Relaxed structures: Fm-3m SnTe(100) on P42/mnm SnO2(100)

3 cells of SnTe(100) on 4 of SnO2(100), with [001] along [001]; the film is strained by +1.1% and +0.0% in the plane and +0.1% along its normal. The learned potential PET-MAD placed the film on the substrate, for up to three pairs of terminations. DFT then relaxed up to 6 Å on each side of the interface, with the rest of the substrate held and the rest of the film rigid, and the same atoms of each slab alone.

The interface (64 O, 53 Sn and 21 Te atoms), relaxed in r2SCAN+rVV10:
138
Lattice="-6.4097 0 0 -3.2048 -9.5039 0 0 0 53.76" pbc="T T F"
O -6.411 -7.779 6.819
O -3.206 -7.779 6.819
O -6.411 -3.027 6.819
O -3.206 -3.027 6.819
Sn -8.013 -7.183 7.854
Sn -4.808 -7.183 7.854
Sn -4.808 -2.431 7.854
Sn -1.603 -2.431 7.854
O -6.41 -6.079 8.713
O -3.205 -6.079 8.713
O -6.41 -1.327 8.713
O -3.205 -1.327 8.713
O -8.013 -8.531 9.37
O -4.809 -8.531 9.37
O -4.809 -3.779 9.37
O -1.604 -3.779 9.37
Sn -6.411 -9.499 10.255
Sn -3.206 -9.499 10.255
Sn -6.411 -4.747 10.255
Sn -3.206 -4.747 10.255
O -8.013 -5.681 11.163
O -4.809 -5.681 11.163
O -4.809 -0.93 11.163
O -1.604 -0.93 11.163
O -6.41 -8.053 11.714
O -3.205 -8.053 11.714
O -6.41 -3.301 11.714
O -3.205 -3.301 11.714
Sn -8.012 -7.128 12.627
Sn -4.807 -7.128 12.627
Sn -4.807 -2.376 12.627
Sn -1.602 -2.376 12.627
O -6.41 -6.204 13.551
O -3.205 -6.204 13.551
O -6.41 -1.452 13.551
O -3.205 -1.452 13.551
O -8.012 -8.58 14.08
O -4.807 -8.58 14.08
O -4.807 -3.828 14.08
O -1.602 -3.828 14.08
Sn -6.41 -4.752 15.003
Sn -3.205 -4.752 15.003
Sn -3.205 0 15.003
Sn 0 0 15.003
O -8.012 -5.676 15.927
O -4.807 -5.676 15.927
O -4.807 -0.923 15.927
O -1.602 -0.923 15.927
O -6.41 -8.052 16.456
O -3.205 -8.052 16.456
O -6.41 -3.3 16.456
O -3.205 -3.3 16.456
Sn -8.012 -7.128 17.379
Sn -4.807 -7.128 17.379
Sn -4.807 -2.376 17.379
Sn -1.602 -2.376 17.379
O -6.41 -6.204 18.303
O -3.205 -6.204 18.303
O -6.41 -1.452 18.303
O -3.205 -1.452 18.303
O -8.012 -8.58 18.831
O -4.807 -8.58 18.831
O -4.807 -3.828 18.831
O -1.602 -3.828 18.831
Sn -6.41 -4.752 19.755
Sn -3.205 -4.752 19.755
Sn -3.205 0 19.755
Sn 0 0 19.755
O -4.788 -0.935 20.638
O -1.621 -0.934 20.638
O -8.008 -5.69 20.681
O -4.811 -5.689 20.682
O -6.408 -8.062 21.248
O -6.41 -3.313 21.2
O -3.204 -3.334 21.242
O -3.203 -8.105 21.279
Sn -4.798 -2.36 22.099
Sn -1.611 -2.358 22.099
Sn -7.988 -7.125 22.157
Sn -4.827 -7.126 22.157
O -6.409 -1.348 22.812
O -3.202 -6.166 22.97
O -6.406 -6.153 23.143
O -3.206 -1.409 23.069
O -4.842 -3.725 23.625
O -1.557 -3.719 23.627
O -7.993 -8.454 23.738
O -4.826 -8.453 23.74
Sn -3.196 -4.695 24.299
Sn -6.41 -0.009 24.27
Sn -6.402 -4.775 24.704
Sn -3.211 -0.138 24.765
O -5.068 -1.127 25.301
O -1.352 -1.124 25.296
O -8.207 -5.481 25.542
O -4.591 -5.475 25.546
Sn -6.443 -2.274 26.518
Sn -3.203 -5.842 27.352
Sn -6.408 -9.058 27.773
Te -3.136 -2.915 27.823
Te -3.189 -9.264 28.007
Te -6.381 -6.218 28.158
Sn -3.131 -3.108 30.792
Sn -9.582 -9.439 31.021
Sn -6.363 -6.242 31.019
Te -6.369 -9.481 31.071
Te -6.383 -3.166 31.128
Te -3.156 -6.339 31.166
Te -9.569 -9.502 34.239
Sn -6.364 -9.502 34.239
Te -6.364 -6.334 34.239
Sn -3.159 -6.334 34.239
Sn -6.364 -3.166 34.239
Te -3.159 -3.166 34.239
Sn -9.569 -9.502 37.412
Te -6.364 -9.502 37.412
Sn -6.364 -6.334 37.412
Te -3.159 -6.334 37.412
Te -6.364 -3.166 37.412
Sn -3.159 -3.166 37.412
Te -9.569 -9.502 40.585
Sn -6.364 -9.502 40.585
Te -6.364 -6.334 40.585
Sn -3.159 -6.334 40.585
Sn -6.364 -3.166 40.585
Te -3.159 -3.166 40.585
Te -3.169 -6.348 43.819
Te -6.374 -3.18 43.819
Te -3.169 -0.012 43.819
Sn -6.368 -6.336 43.886
Sn -3.163 -3.168 43.886
Sn -6.368 0 43.886
Sn -6.365 -9.482 46.799
Sn -3.161 -6.314 46.799
Sn -6.365 -3.146 46.799
Te -6.368 -6.349 46.902
Te -3.163 -3.181 46.902
Te -6.368 -0.013 46.902

The strained slab of Fm-3m SnTe(100) alone (21 Sn and 21 Te atoms), relaxed in r2SCAN+rVV10:
42
Lattice="-6.4097 0 0 -3.2048 -9.5039 0 0 0 32" pbc="T T F"
Te -6.265 -6.341 6.513
Te -3.049 -3.175 6.511
Te -6.261 -0.001 6.514
Sn -6.417 -9.409 6.603
Sn -3.19 -6.239 6.606
Sn -6.417 -3.079 6.603
Sn -9.523 -9.473 9.538
Sn -6.313 -6.303 9.549
Sn -3.112 -3.136 9.546
Te -6.283 -9.498 9.596
Te -3.084 -6.332 9.597
Te -6.283 -3.161 9.596
Te -9.525 -9.469 12.827
Sn -6.32 -9.469 12.827
Te -6.32 -6.301 12.827
Sn -3.116 -6.301 12.827
Sn -6.32 -3.133 12.827
Te -3.116 -3.133 12.827
Sn -9.525 -9.469 15.999
Te -6.32 -9.469 15.999
Sn -6.32 -6.301 15.999
Te -3.116 -6.301 15.999
Te -6.32 -3.133 15.999
Sn -3.116 -3.133 15.999
Te -9.525 -9.469 19.172
Sn -6.32 -9.469 19.172
Te -6.32 -6.301 19.172
Sn -3.116 -6.301 19.172
Sn -6.32 -3.133 19.172
Te -3.116 -3.133 19.172
Te -6.33 -9.483 22.406
Te -3.126 -6.315 22.406
Te -6.33 -3.147 22.406
Sn -9.53 -9.471 22.473
Sn -6.325 -6.303 22.473
Sn -3.12 -3.135 22.473
Sn -6.322 -9.448 25.386
Sn -3.117 -6.28 25.386
Sn -6.322 -3.112 25.386
Te -9.529 -9.484 25.489
Te -6.324 -6.316 25.489
Te -3.119 -3.148 25.489
